Relaxed structures from a DFT study of an O vacancy near the interface of amorphous ZrO2 on amorphous Al2O3

They can include metastable forms and reference structures, such as a clean host or a free molecule. Learned potentials proposed many of the starting structures, and made any amorphous part.

A periodic cell (Al52O157Zr40), relaxed in r2SCAN:
249
Lattice="11 0 0 0 11 0 0 0 23.5601" pbc="T T T"
O 6.475 2.645 0.024
O 0.728 4.45 0.142
Al 3.301 7.021 0.053
Zr 0.066 6.519 0.16
Zr 1.164 9.405 0.322
O 2.325 0.108 0.522
O 9.594 3.058 0.492
O 3.751 5.289 0.535
O 7.193 7.24 0.487
Zr 8.104 1.757 0.814
Zr 4.569 2.295 0.809
Zr 4.621 9.754 0.886
O 10.214 8.285 1.052
Zr 8.126 8.885 1.076
O 1.749 7.497 1.228
O 4.456 7.646 1.325
O 8.69 10.934 1.467
O 7.535 4.962 1.585
O 0.834 1.855 1.654
O 6.399 9.755 1.703
Zr 5.409 5.716 1.892
Zr 0.066 3.756 2.127
O 10.285 5.863 2.118
O 5.165 3.719 2.155
O 0.891 9.742 2.414
O 6.907 1.489 2.533
O 3.496 9.84 2.525
O 3.941 1.428 2.551
Zr 2.072 0.489 2.705
O 1.625 4.221 3.139
Zr 10.719 7.996 3.067
O 8.601 8.876 3.109
Zr 3.049 7.924 3.195
O 6.713 6.67 3.35
Zr 8.341 5.33 3.395
O 3.984 6.14 3.386
O 9.578 3.591 3.538
Zr 7.673 10.78 3.495
Zr 5.48 2.338 3.927
O 1.356 7.031 3.856
O 9.427 0.757 4.151
O 7.062 3.847 4.235
O 9.447 6.944 4.418
O 6.145 9.571 4.364
O 1.455 0.81 4.565
O 4.298 3.836 4.638
Zr 2.671 5.029 4.635
Zr 7.475 7.926 4.885
O 0.004 8.976 4.968
O 7.002 1.218 5.076
Zr 8.651 2.501 5.05
O 3.494 8.535 5.056
Zr 10.755 10.892 5.5
O 8.522 9.684 5.593
O 4.401 0.814 5.694
O 7.506 5.979 5.718
O 1.948 3.382 5.823
Zr 5.781 4.575 5.941
Zr 4.874 9.624 5.982
Zr 10.817 7.158 6.115
O 10.08 5.118 6.247
O 1.475 5.934 6.15
O 10.218 2.059 6.304
O 4.026 5.899 6.375
Zr 2.644 1.57 6.54
O 6.494 8.421 6.629
O 7.618 3.336 6.733
O 1.495 10.95 6.891
Zr 6.052 1.724 7.118
Zr 0.653 4.181 7.188
O 4.592 3.269 7.268
O 1.108 8.124 7.438
Zr 7.841 9.845 7.502
O 10.075 10.485 7.494
Zr 8.392 5.24 7.552
Zr 2.892 6.931 7.624
O 7.971 0.879 7.738
O 9.389 7.283 7.658
O 5.8 10.623 7.662
O 6.356 5.226 7.949
O 3.797 8.832 7.882
O 1.285 2.403 8.087
Zr 9.737 1.656 8.31
O 3.563 1.004 8.463
O 9.921 3.812 8.45
O 1.494 5.504 8.539
Zr 0.787 9.843 8.496
Zr 4.987 4.22 9.038
O 6.085 2.44 9.167
O 4.038 6.108 9.382
O 8.378 9.311 9.419
Zr 4.292 10.131 9.402
O 0.012 0.674 9.624
O 8.533 5.637 9.593
Zr 2.159 1.815 9.841
O 3.121 3.67 9.852
Zr 9.452 7.479 9.896
O 2.209 10.424 9.885
O 8.982 2.188 10.15
O 5.755 8.555 10.064
O 0.051 8.734 10.074
O 2.283 7.481 10.324
O 5.867 0.02 10.439
Zr 2.046 5.398 10.49
Zr 9.571 4.103 10.637
O 0.754 3.746 10.666
Zr 4.447 7.337 11.045
Zr 5.743 1.913 11.094
O 5.562 4.04 11.087
O 10.644 6.098 11.097
Zr 7.237 9.639 11.112
O 3.783 1.517 11.335
O 3.724 9.187 11.447
Zr 10.139 0.876 11.53
O 8.432 7.909 11.569
Zr 1.59 9.013 11.601
O 1.305 1.475 11.784
O 8.134 0.399 11.927
O 8.207 4.475 12.151
O 3.25 5.955 12.18
O 6.159 6.605 12.175
O 10.168 2.756 12.327
Al 6.48 4.869 12.285
O 10.939 10.135 12.325
Al 0.876 3.207 12.39
Al 2.793 1.246 12.861
Al 10.778 6.319 12.879
O 6.464 2.157 12.981
O 1.138 7.486 13.037
Al 7.536 7.395 13.092
O 6.93 9.148 13.121
O 0.696 4.82 13.218
O 2.122 10.499 13.387
O 2.256 2.925 13.529
Al 8.079 1.368 13.552
O 9.096 6.351 13.666
O 4.256 0.663 13.806
Al 2.751 6.607 13.796
O 9.784 0.753 13.867
Al 8.387 4.582 14.134
O 6.605 4.675 14.051
O 3.551 8.21 14.132
Al 0.32 10.699 14.074
Al 5.61 1.555 14.429
Al 3.581 10.033 14.416
O 8.623 2.851 14.486
O 7.009 0.477 14.738
O 4.382 5.894 14.66
Al 1.537 4.09 14.845
Al 6.849 9.697 14.818
O 6.776 7.371 14.888
O 0.834 1.217 15.083
Al 10.2 2.139 15.103
Al 4.904 7.561 15.181
Al 5.395 4.647 15.318
O 1.96 5.831 15.253
O 5.177 9.513 15.433
O 10.824 9.654 15.405
O 10.831 3.841 15.485
O 5.201 2.853 15.567
O 8.228 9.193 15.813
O 3.046 10.79 15.942
O 8.42 5.231 15.966
Al 8.204 7.321 16.079
Al 2.176 1.329 16.225
O 2.385 3.185 16.174
O 9.984 7.085 16.374
O 9.607 1.222 16.511
Al 10.233 5.191 16.607
Al 9.307 10.42 16.557
Al 0.059 8.459 16.681
O 4.329 7.379 16.853
Al 2.249 6.237 16.995
O 5.85 4.909 17.071
Al 4.351 10.298 17.154
Al 5.485 2.423 17.325
O 1.624 7.908 17.334
O 5.27 0.752 17.407
O 7.226 2.855 17.526
Al 7.642 4.662 17.512
O 0.708 5.482 17.54
O 7.368 7.174 17.678
Al 8.47 1.647 17.761
O 10.336 9.684 17.82
O 8.005 10.96 17.845
O 2.474 1.524 17.935
Al 2.531 3.37 17.966
Al 5.622 7.632 18.001
O 9.559 4.369 18.11
O 3.185 5.178 18.086
O 5.543 9.358 18.194
O 2.99 10.048 18.391
O 4.389 3.161 18.587
Al 4.9 4.984 18.651
Al 2.144 8.632 18.871
Al 6.879 10.219 18.946
O 1.155 3.508 19.135
Al 0.132 5 19.211
O 9.052 2.059 19.342
O 7.59 5.106 19.264
Al 2.691 0.471 19.444
O 5.338 6.587 19.368
Al 10.688 10.354 19.424
Al 7.974 6.952 19.485
O 0.856 0.603 19.74
O 9.703 6.868 19.683
Al 8.767 3.827 19.81
O 7.577 8.813 19.771
O 0.688 8.962 19.834
O 3.055 7.872 20.149
O 1.109 6.202 20.151
O 6.666 0.36 20.348
Al 1.004 2.272 20.39
O 2.752 1.947 20.478
O 5.322 4.42 20.462
Al 3.99 3.161 20.565
Al 0.009 7.526 20.595
O 9.437 10.784 20.563
Al 8.211 1.26 20.74
O 10.239 4.207 20.733
O 3.779 10.579 20.778
Al 2.685 6.246 20.977
O 7.819 3.034 21.133
Al 5.722 6.029 21.198
O 7.257 6.921 21.229
O 2.953 4.453 21.317
Al 3.963 8.827 21.378
O 5.093 2.167 21.524
Al 7.209 8.66 21.497
Al 5.225 0.326 21.563
Al 6.332 3.398 21.933
O 4.315 6.889 21.923
O 5.629 9.343 21.948
O 0.453 2.381 22.094
O 0.113 8.035 22.299
Al 9.525 10.608 22.31
O 8.415 0.956 22.508
Al 10.327 3.815 22.544
O 6.37 5.032 22.639
O 1.95 6.264 22.636
O 8.441 9.257 22.602
O 9.441 5.478 22.93
O 3.088 8.834 22.997
Al 2.492 4.464 23.09
O 0.067 10.912 23.052
O 5.008 0.434 23.394
Al 1.268 1.472 23.471
O 2.785 2.717 23.497
Al 7.774 5.683 23.5

A periodic cell (Al52O157Zr40), relaxed in r2SCAN:
249
Lattice="11 0 0 0 11 0 0 0 23.5601" pbc="T T T"
O 0.689 4.492 0.132
Al 3.267 7.1 0.077
Zr 0.009 6.546 0.16
Zr 1.106 9.452 0.384
O 2.321 0.13 0.532
Zr 4.592 2.26 0.489
O 9.584 3.08 0.509
O 3.715 5.376 0.544
O 7.078 7.235 0.517
Zr 8.101 1.77 0.817
Zr 4.47 9.913 1.02
O 10.092 8.278 1.05
Zr 8.024 8.902 1.074
O 1.661 7.527 1.266
O 4.374 7.732 1.403
O 8.588 10.922 1.428
O 7.434 4.964 1.595
O 0.841 1.921 1.65
O 6.292 9.794 1.762
Zr 5.354 5.764 1.874
O 5.004 3.671 2.039
O 4.166 1.166 2.131
Zr 10.99 3.783 2.144
O 10.208 5.851 2.11
O 0.769 9.781 2.403
O 6.886 1.556 2.54
Zr 2.102 0.584 2.738
O 3.345 9.833 2.683
O 1.602 4.308 3.057
Zr 10.641 8.037 3.055
O 8.501 8.921 3.118
Zr 2.973 7.897 3.249
Zr 8.282 5.328 3.404
O 3.945 6.105 3.385
O 6.646 6.692 3.37
Zr 7.444 10.779 3.471
Zr 5.182 2.347 3.619
O 9.484 3.587 3.564
O 1.251 7.039 3.912
O 9.116 0.748 4.168
O 6.931 3.906 4.227
O 9.39 6.946 4.399
O 6.055 9.545 4.439
O 1.054 0.764 4.469
Zr 2.643 4.969 4.601
O 4.348 3.815 4.739
Zr 7.46 7.939 4.869
Zr 8.38 2.501 5.037
O 10.905 8.961 4.966
O 6.559 1.393 5.111
O 3.436 8.387 5.145
Zr 10.448 10.845 5.506
O 1.792 3.381 5.64
O 8.462 9.704 5.619
O 7.511 5.969 5.7
Zr 2.384 1.415 5.929
Zr 5.809 4.747 5.983
Zr 10.892 7.141 6.067
Zr 4.787 9.466 6.118
O 4.226 0.472 6.152
O 1.591 5.91 6.16
O 10.048 1.967 6.278
O 10.175 5.165 6.286
O 4.152 5.908 6.424
O 7.692 3.445 6.724
O 6.511 8.321 6.655
O 1.345 10.882 6.78
O 4.864 3.262 7.202
Zr 0.729 4.127 7.22
Zr 5.787 1.436 7.434
O 1.107 8.09 7.442
Zr 8.48 5.247 7.542
O 9.375 7.331 7.638
Zr 7.831 9.712 7.563
O 9.955 10.459 7.555
O 7.812 0.817 7.668
Zr 2.882 6.912 7.665
O 3.761 8.762 7.949
O 5.825 10.379 7.892
O 1.515 2.354 7.954
O 6.413 5.306 7.966
Zr 9.59 1.622 8.265
O 9.993 3.756 8.432
Zr 0.772 9.877 8.442
O 1.537 5.474 8.545
O 3.967 1.004 8.807
Zr 5.097 4.226 9.043
O 6.176 2.424 9.232
O 4.098 6.079 9.419
O 0.006 0.723 9.537
O 8.406 9.305 9.487
Zr 4.319 10.067 9.522
O 8.593 5.606 9.573
Zr 2.257 1.784 9.765
O 3.216 3.66 9.777
O 2.209 10.439 9.828
Zr 9.482 7.467 9.909
O 0.076 8.726 10.044
O 8.949 2.184 10.131
O 5.798 8.517 10.149
O 2.306 7.434 10.3
Zr 2.125 5.356 10.491
O 0.818 3.739 10.647
Zr 9.609 4.075 10.627
O 5.853 10.98 10.642
Zr 5.668 1.906 11.139
O 5.608 4.062 11.081
O 10.66 6.088 11.097
Zr 4.49 7.297 11.082
Zr 7.293 9.634 11.183
O 3.743 1.601 11.437
Zr 10.191 0.863 11.476
O 3.7 9.148 11.461
O 8.47 7.872 11.598
Zr 1.578 8.974 11.575
O 1.31 1.454 11.749
O 8.21 0.368 11.944
O 8.253 4.476 12.152
O 3.267 5.926 12.201
O 6.188 6.588 12.21
O 10.188 2.742 12.281
Al 6.531 4.856 12.293
O 10.951 10.117 12.306
Al 0.897 3.186 12.368
Al 2.761 1.232 12.9
Al 10.793 6.298 12.874
O 6.484 2.133 12.974
O 1.154 7.473 13.026
Al 7.572 7.371 13.123
O 0.702 4.799 13.214
O 6.978 9.122 13.166
O 2.122 10.485 13.4
Al 8.119 1.352 13.538
O 2.236 2.904 13.545
O 9.124 6.334 13.691
O 4.262 0.649 13.824
Al 2.763 6.598 13.806
O 9.821 0.752 13.867
O 6.632 4.647 14.055
Al 8.418 4.57 14.145
O 3.567 8.198 14.138
Al 0.327 10.684 14.068
Al 5.628 1.537 14.431
Al 3.588 10.022 14.427
O 8.654 2.838 14.472
O 7.037 0.471 14.738
O 4.395 5.879 14.666
Al 1.536 4.085 14.844
Al 6.862 9.698 14.845
O 6.786 7.338 14.909
O 0.854 1.202 15.091
Al 10.226 2.128 15.103
Al 4.919 7.547 15.189
Al 5.411 4.63 15.313
O 1.963 5.829 15.253
O 5.19 9.501 15.445
O 10.821 9.643 15.401
O 10.837 3.838 15.492
O 5.219 2.835 15.569
O 8.232 9.183 15.838
O 8.429 5.218 15.973
O 3.056 10.785 15.953
Al 8.204 7.314 16.095
Al 2.188 1.328 16.232
O 2.392 3.185 16.175
O 9.981 7.082 16.392
O 9.628 1.223 16.511
Al 10.241 5.189 16.612
Al 9.32 10.422 16.552
Al 0.058 8.456 16.687
O 4.318 7.367 16.855
Al 2.261 6.245 16.995
O 5.849 4.895 17.07
Al 4.345 10.301 17.172
Al 5.492 2.418 17.335
O 1.626 7.915 17.34
O 5.281 0.744 17.424
O 7.237 2.85 17.538
Al 7.639 4.659 17.509
O 0.714 5.495 17.542
O 7.351 7.162 17.681
Al 8.495 1.654 17.759
O 10.344 9.692 17.821
O 8.015 10.972 17.829
O 2.468 1.534 17.942
Al 2.52 3.378 17.969
Al 5.607 7.627 18.007
O 9.567 4.37 18.112
O 3.184 5.172 18.083
O 5.537 9.353 18.203
O 2.977 10.063 18.398
O 4.391 3.157 18.596
Al 4.894 4.976 18.645
Al 2.13 8.649 18.877
Al 6.885 10.228 18.917
O 1.142 3.529 19.137
Al 0.13 5.033 19.216
O 9.098 2.055 19.337
O 7.591 5.108 19.255
O 5.305 6.582 19.369
Al 10.675 10.365 19.429
Al 2.667 0.492 19.453
Al 7.985 6.949 19.468
O 0.836 0.62 19.744
O 9.714 6.853 19.665
O 7.628 8.829 19.725
Al 8.783 3.833 19.788
O 0.674 8.976 19.843
O 1.108 6.228 20.16
O 3.041 7.905 20.163
O 6.665 0.409 20.297
Al 0.969 2.292 20.391
O 2.722 1.982 20.48
O 5.32 4.422 20.462
Al 3.953 3.196 20.584
Al 10.994 7.541 20.6
O 9.426 10.777 20.577
Al 8.228 1.27 20.726
O 10.231 4.234 20.739
O 3.733 10.617 20.777
Al 2.674 6.293 20.997
O 7.807 3.038 21.078
Al 5.693 6.065 21.19
O 7.244 6.936 21.197
O 2.951 4.509 21.335
Al 7.213 8.675 21.435
Al 3.943 8.861 21.391
Al 5.241 0.289 21.49
O 5.035 2.206 21.606
O 5.634 9.358 21.771
Al 6.34 3.447 21.869
O 4.298 6.934 21.941
O 0.408 2.392 22.093
O 0.044 8.058 22.304
Al 9.495 10.61 22.329
O 8.416 0.986 22.497
Al 10.306 3.838 22.547
O 6.338 5.058 22.619
O 8.38 9.272 22.608
O 1.922 6.33 22.65
O 9.381 5.49 22.941
O 3.086 8.893 23.042
Al 2.454 4.528 23.105
O 0.029 10.943 23.082
O 5.071 0.368 23.29
O 2.733 2.761 23.433
Al 1.242 1.506 23.478
O 6.536 2.691 23.524
Al 7.719 5.694 23.522

A periodic cell (Al52O157Zr40, charge +2), relaxed in r2SCAN:
249
Lattice="11 0 0 0 11 0 0 0 23.5601" pbc="T T T"
Al 3.266 7.038 0.052
O 0.701 4.469 0.154
Zr 0.027 6.531 0.156
Zr 1.128 9.418 0.308
O 2.312 0.119 0.518
O 9.59 3.076 0.5
O 3.714 5.318 0.546
O 7.076 7.258 0.513
Zr 4.546 2.273 0.62
Zr 8.117 1.759 0.767
Zr 4.557 9.772 0.921
O 10.141 8.272 1.057
Zr 8.069 8.905 1.079
O 1.688 7.524 1.263
O 4.41 7.662 1.352
O 7.517 5.015 1.538
O 8.637 10.928 1.471
O 0.815 1.864 1.651
O 6.34 9.777 1.738
Zr 5.427 5.78 1.827
O 5.169 3.718 2.045
Zr 0.045 3.758 2.134
O 10.262 5.851 2.123
O 0.807 9.804 2.388
O 3.983 1.444 2.462
O 6.929 1.535 2.508
O 3.431 9.832 2.568
Zr 2.032 0.487 2.697
Zr 10.704 8.023 3.053
O 8.563 8.917 3.119
O 1.614 4.187 3.189
Zr 3.037 7.882 3.215
Zr 8.349 5.36 3.322
O 3.983 6.085 3.385
O 6.698 6.692 3.364
O 9.538 3.61 3.538
Zr 7.608 10.799 3.486
Zr 5.448 2.464 3.647
O 1.318 7.047 3.889
O 9.29 0.794 4.184
O 7.011 3.929 4.209
O 9.43 6.962 4.404
O 6.138 9.595 4.401
O 1.403 0.805 4.555
Zr 2.697 4.964 4.645
O 4.409 3.786 4.716
Zr 7.497 7.966 4.87
O 10.979 8.987 4.963
O 6.771 1.413 5.091
Zr 8.566 2.559 5.068
O 3.515 8.465 5.07
Zr 10.654 10.886 5.498
O 8.524 9.733 5.594
O 4.334 0.647 5.849
O 7.496 6.025 5.76
O 2.031 3.35 5.872
Zr 5.811 4.82 5.989
Zr 4.845 9.567 6.031
O 1.552 5.909 6.144
Zr 10.871 7.144 6.079
O 10.123 5.136 6.245
O 10.179 2.077 6.282
O 4.115 5.919 6.391
Zr 2.575 1.451 6.539
O 6.531 8.424 6.643
O 7.608 3.416 6.72
O 1.427 10.872 6.866
O 4.848 3.267 7.165
Zr 0.671 4.158 7.187
Zr 6.02 1.581 7.267
O 1.123 8.097 7.438
Zr 7.869 9.815 7.529
O 10.043 10.483 7.509
Zr 8.447 5.257 7.574
O 9.414 7.29 7.649
O 7.966 0.893 7.66
Zr 2.872 6.933 7.686
O 5.827 10.572 7.777
O 3.803 8.8 7.896
O 6.375 5.283 7.976
O 1.201 2.329 8.079
Zr 9.774 1.659 8.304
O 9.937 3.823 8.446
O 3.571 1.02 8.451
O 1.485 5.485 8.532
Zr 0.752 9.82 8.522
Zr 5.036 4.181 9.04
O 6.083 2.353 9.2
O 4.066 6.055 9.388
O 8.391 9.316 9.447
Zr 4.276 10.092 9.461
O 10.997 0.632 9.63
O 8.529 5.627 9.597
O 3.149 3.641 9.724
Zr 2.134 1.802 9.85
Zr 9.444 7.459 9.919
O 2.199 10.42 9.866
O 8.991 2.174 10.118
O 5.753 8.543 10.073
O 0.057 8.692 10.085
O 2.308 7.454 10.246
Zr 2.082 5.367 10.477
O 5.816 10.994 10.514
O 0.812 3.707 10.66
Zr 9.577 4.088 10.652
Zr 4.467 7.306 11.047
O 5.579 4.015 11.068
O 10.638 6.062 11.094
Zr 7.237 9.633 11.143
Zr 5.704 1.88 11.166
O 3.74 1.535 11.343
O 3.703 9.154 11.433
Zr 10.121 0.861 11.539
O 8.427 7.893 11.582
Zr 1.573 8.977 11.618
O 1.284 1.447 11.791
O 8.103 0.41 11.927
O 8.203 4.449 12.136
O 3.242 5.937 12.165
O 6.159 6.581 12.17
O 10.166 2.757 12.301
Al 6.485 4.845 12.288
O 10.93 10.113 12.316
Al 0.879 3.188 12.397
Al 2.767 1.224 12.881
Al 10.771 6.287 12.88
O 6.439 2.156 13.017
O 1.135 7.46 13.009
Al 7.531 7.372 13.109
O 6.925 9.13 13.129
O 0.697 4.8 13.218
O 2.108 10.472 13.386
O 2.25 2.904 13.536
Al 8.064 1.358 13.57
O 9.09 6.321 13.662
O 4.252 0.638 13.79
O 9.779 0.749 13.845
Al 2.76 6.577 13.801
O 6.602 4.662 14.051
O 3.543 8.19 14.12
Al 0.306 10.684 14.076
Al 8.383 4.572 14.158
Al 3.571 10.012 14.421
Al 5.588 1.527 14.465
O 8.62 2.839 14.482
O 4.377 5.877 14.647
O 6.999 0.458 14.747
Al 6.833 9.677 14.83
Al 1.525 4.081 14.855
O 6.766 7.355 14.89
O 0.821 1.204 15.081
Al 10.193 2.13 15.109
Al 4.892 7.546 15.185
Al 5.387 4.632 15.319
O 1.953 5.822 15.252
O 5.159 9.493 15.434
O 10.801 9.637 15.395
O 10.816 3.834 15.487
O 5.185 2.841 15.579
O 8.207 9.178 15.828
O 3.038 10.793 15.937
O 8.405 5.219 15.973
Al 8.186 7.312 16.096
Al 2.158 1.324 16.232
O 2.37 3.178 16.179
O 9.967 7.074 16.376
O 9.583 1.206 16.504
Al 10.223 5.189 16.613
Al 9.286 10.406 16.563
Al 0.045 8.447 16.675
O 4.308 7.349 16.854
Al 2.248 6.237 16.997
O 5.831 4.895 17.076
Al 4.327 10.302 17.162
Al 5.473 2.42 17.341
O 1.612 7.906 17.331
O 5.264 0.745 17.405
O 7.216 2.851 17.542
Al 7.623 4.663 17.52
O 0.701 5.481 17.541
O 7.34 7.16 17.686
Al 8.458 1.637 17.763
O 10.325 9.672 17.813
O 2.452 1.524 17.942
O 7.993 10.95 17.862
Al 2.508 3.369 17.97
Al 5.595 7.622 18.008
O 9.546 4.379 18.122
O 3.169 5.17 18.099
O 5.511 9.349 18.192
O 2.966 10.054 18.395
O 4.371 3.15 18.606
Al 4.883 4.972 18.653
Al 2.122 8.635 18.867
Al 6.845 10.213 18.943
O 1.135 3.512 19.142
Al 0.118 5.002 19.209
O 9.055 2.052 19.341
O 7.569 5.103 19.276
Al 2.655 0.474 19.448
O 5.321 6.577 19.385
Al 10.666 10.351 19.41
Al 7.941 6.943 19.497
O 0.822 0.606 19.744
O 9.663 6.896 19.705
Al 8.755 3.823 19.803
O 7.51 8.792 19.783
O 0.673 8.97 19.838
O 3.034 7.877 20.148
O 1.072 6.213 20.161
O 6.629 0.377 20.343
Al 0.967 2.273 20.387
O 2.716 1.949 20.491
O 5.31 4.403 20.474
O 9.4 10.751 20.546
Al 3.947 3.168 20.574
Al 10.98 7.544 20.598
Al 8.197 1.252 20.723
O 10.214 4.22 20.738
O 3.744 10.585 20.787
Al 2.65 6.262 20.973
O 7.794 3.026 21.119
Al 5.675 6.032 21.199
O 2.932 4.478 21.323
O 7.238 6.9 21.287
Al 3.933 8.833 21.38
Al 5.203 0.312 21.547
Al 7.168 8.652 21.506
O 5.017 2.187 21.614
Al 6.312 3.419 21.902
O 4.281 6.906 21.936
O 5.597 9.35 21.944
O 0.413 2.39 22.093
O 0.089 8.07 22.31
Al 9.509 10.579 22.285
O 8.417 0.944 22.489
Al 10.306 3.83 22.537
O 1.913 6.29 22.643
O 8.401 9.249 22.615
O 6.297 5.035 22.659
O 9.409 5.506 22.925
O 3.061 8.844 23.017
Al 2.457 4.494 23.088
O 0.035 10.925 23.053
O 5.005 0.411 23.385
Al 7.723 5.752 23.42
Al 1.229 1.478 23.458
O 2.73 2.737 23.465
O 6.492 2.647 23.554

A periodic cell (Al52O157Zr40, charge +1, net moment 1 μB), relaxed in r2SCAN:
249
Lattice="11 0 0 0 11 0 0 0 23.5601" pbc="T T T"
O 6.478 2.655 0.011
O 0.72 4.455 0.148
Al 3.293 7.022 0.051
Zr 0.057 6.523 0.157
Zr 1.157 9.408 0.317
O 2.321 0.113 0.522
O 9.593 3.065 0.494
O 3.744 5.291 0.538
O 7.163 7.248 0.503
Zr 4.563 2.29 0.744
Zr 8.105 1.762 0.791
Zr 4.612 9.753 0.887
O 10.198 8.283 1.055
Zr 8.116 8.894 1.076
O 1.734 7.502 1.241
O 4.446 7.645 1.332
O 8.67 10.941 1.475
O 7.529 4.978 1.568
O 0.828 1.855 1.654
O 6.386 9.759 1.713
Zr 5.415 5.732 1.872
Zr 0.058 3.75 2.124
O 5.168 3.712 2.13
O 10.272 5.86 2.123
O 0.875 9.755 2.412
O 3.957 1.444 2.533
O 6.891 1.504 2.51
O 3.487 9.84 2.529
Zr 2.066 0.487 2.7
Zr 10.718 8.001 3.063
O 8.594 8.892 3.114
O 1.619 4.207 3.154
Zr 3.048 7.916 3.194
Zr 8.35 5.343 3.361
O 3.983 6.126 3.384
O 6.71 6.674 3.361
O 9.561 3.597 3.533
Zr 7.653 10.794 3.485
Zr 5.466 2.385 3.825
O 1.35 7.031 3.869
O 9.386 0.774 4.153
O 7.039 3.875 4.225
O 9.442 6.95 4.417
O 6.149 9.58 4.372
O 1.441 0.807 4.56
Zr 2.672 5.014 4.628
O 4.335 3.835 4.665
Zr 7.489 7.945 4.877
O 0 8.974 4.968
O 6.935 1.277 5.062
Zr 8.629 2.519 5.054
O 3.509 8.527 5.052
Zr 10.715 10.884 5.496
O 8.531 9.714 5.591
O 4.39 0.781 5.741
O 7.495 5.996 5.741
O 1.981 3.374 5.842
Zr 5.798 4.681 5.958
Zr 4.871 9.616 5.993
O 1.513 5.927 6.15
Zr 10.845 7.152 6.104
O 10.101 5.122 6.245
O 10.203 2.063 6.293
O 4.078 5.915 6.38
Zr 2.609 1.52 6.528
O 6.515 8.436 6.632
O 7.581 3.356 6.718
O 1.469 10.916 6.875
Zr 6.048 1.68 7.182
O 4.7 3.284 7.235
Zr 0.667 4.177 7.191
O 1.123 8.113 7.439
Zr 7.859 9.845 7.511
O 10.067 10.483 7.5
Zr 8.42 5.253 7.566
Zr 2.899 6.934 7.644
O 7.979 0.896 7.712
O 9.405 7.278 7.654
O 5.82 10.625 7.696
O 3.811 8.826 7.879
O 6.375 5.252 7.965
O 1.244 2.371 8.081
Zr 9.768 1.658 8.311
O 3.566 1.014 8.443
O 9.924 3.818 8.444
O 1.501 5.501 8.535
Zr 0.78 9.833 8.507
Zr 5.014 4.215 9.049
O 6.087 2.403 9.177
O 4.056 6.095 9.384
O 8.387 9.312 9.426
Zr 4.29 10.118 9.424
O 0.013 0.653 9.629
O 8.537 5.635 9.597
Zr 2.155 1.813 9.841
O 3.138 3.662 9.799
Zr 9.455 7.474 9.907
O 2.213 10.425 9.873
O 8.997 2.183 10.137
O 5.758 8.553 10.064
O 0.059 8.719 10.078
O 2.299 7.476 10.3
O 5.856 0.012 10.458
Zr 2.062 5.392 10.488
Zr 9.58 4.098 10.646
O 0.781 3.732 10.659
Zr 4.459 7.332 11.049
Zr 5.737 1.897 11.124
O 5.58 4.029 11.08
O 10.651 6.085 11.094
Zr 7.242 9.638 11.123
O 3.775 1.522 11.332
O 3.723 9.184 11.438
Zr 10.137 0.872 11.537
O 8.437 7.906 11.574
Zr 1.589 9.002 11.611
O 1.305 1.466 11.782
O 8.124 0.407 11.925
O 8.212 4.465 12.146
O 3.255 5.946 12.171
O 6.166 6.597 12.17
O 10.175 2.759 12.318
Al 6.489 4.861 12.288
O 10.94 10.128 12.322
Al 0.886 3.201 12.391
Al 2.79 1.238 12.866
Al 10.782 6.308 12.88
O 6.457 2.158 12.997
O 1.144 7.478 13.024
Al 7.54 7.388 13.099
O 6.932 9.142 13.122
O 0.707 4.815 13.213
O 2.122 10.489 13.385
O 2.262 2.917 13.53
Al 8.076 1.365 13.56
O 9.1 6.34 13.662
O 4.261 0.653 13.796
Al 2.762 6.593 13.796
O 9.786 0.753 13.855
Al 8.392 4.58 14.146
O 6.61 4.671 14.052
O 3.556 8.202 14.119
Al 0.32 10.694 14.076
Al 5.605 1.544 14.445
Al 3.583 10.025 14.416
O 8.627 2.847 14.484
O 7.009 0.469 14.741
O 4.386 5.887 14.652
Al 1.538 4.088 14.848
Al 6.847 9.689 14.822
O 6.778 7.367 14.887
O 0.833 1.214 15.08
Al 10.203 2.138 15.104
Al 4.905 7.556 15.181
Al 5.396 4.641 15.318
O 1.963 5.829 15.251
O 5.174 9.505 15.432
O 10.82 9.649 15.401
O 10.829 3.842 15.481
O 5.198 2.848 15.572
O 8.224 9.188 15.819
O 3.049 10.793 15.938
O 8.419 5.228 15.968
Al 8.201 7.32 16.087
Al 2.173 1.329 16.227
O 2.383 3.183 16.175
O 9.982 7.082 16.374
O 9.602 1.218 16.507
Al 10.234 5.192 16.609
Al 9.302 10.416 16.56
Al 0.058 8.455 16.679
O 4.323 7.366 16.85
Al 2.256 6.239 16.994
O 5.846 4.906 17.072
Al 4.344 10.301 17.158
Al 5.485 2.422 17.332
O 1.623 7.908 17.333
O 5.274 0.749 17.409
O 7.227 2.856 17.53
Al 7.638 4.665 17.515
O 0.712 5.482 17.539
O 7.36 7.17 17.681
Al 8.47 1.646 17.76
O 10.335 9.68 17.817
O 2.471 1.525 17.937
O 8.003 10.959 17.851
Al 2.526 3.371 17.966
Al 5.613 7.628 18.002
O 9.559 4.376 18.114
O 3.183 5.176 18.091
O 5.532 9.354 18.191
O 2.983 10.051 18.392
O 4.387 3.158 18.595
Al 4.898 4.98 18.651
Al 2.138 8.634 18.87
Al 6.865 10.221 18.941
O 1.151 3.51 19.137
Al 0.132 5 19.208
O 9.054 2.059 19.341
O 7.585 5.107 19.268
Al 2.68 0.473 19.445
O 5.334 6.584 19.373
Al 10.683 10.354 19.418
Al 7.963 6.953 19.489
O 0.846 0.605 19.74
O 9.689 6.884 19.692
Al 8.766 3.828 19.808
O 7.551 8.811 19.774
O 0.685 8.967 19.837
O 3.05 7.874 20.149
O 1.097 6.207 20.155
O 6.654 0.367 20.347
Al 0.993 2.273 20.388
O 2.741 1.947 20.484
O 5.321 4.415 20.468
Al 3.977 3.163 20.566
Al 0.001 7.533 20.595
O 9.427 10.776 20.556
Al 8.207 1.259 20.732
O 10.234 4.213 20.734
O 3.771 10.581 20.782
Al 2.674 6.251 20.974
O 7.813 3.034 21.13
Al 5.708 6.033 21.196
O 7.252 6.919 21.248
O 2.947 4.46 21.318
Al 3.954 8.83 21.378
Al 7.196 8.662 21.5
Al 5.218 0.326 21.558
O 5.068 2.175 21.554
Al 6.324 3.412 21.916
O 4.305 6.894 21.928
O 5.619 9.347 21.958
O 0.44 2.384 22.094
O 0.11 8.046 22.304
Al 9.523 10.601 22.298
O 8.416 0.952 22.502
Al 10.321 3.82 22.539
O 6.348 5.038 22.645
O 1.94 6.269 22.639
O 8.432 9.257 22.606
O 9.434 5.489 22.93
O 3.08 8.835 23.004
Al 2.482 4.471 23.087
O 0.058 10.915 23.055
O 5.01 0.432 23.395
Al 1.255 1.471 23.465
O 2.767 2.721 23.487
Al 7.759 5.708 23.473
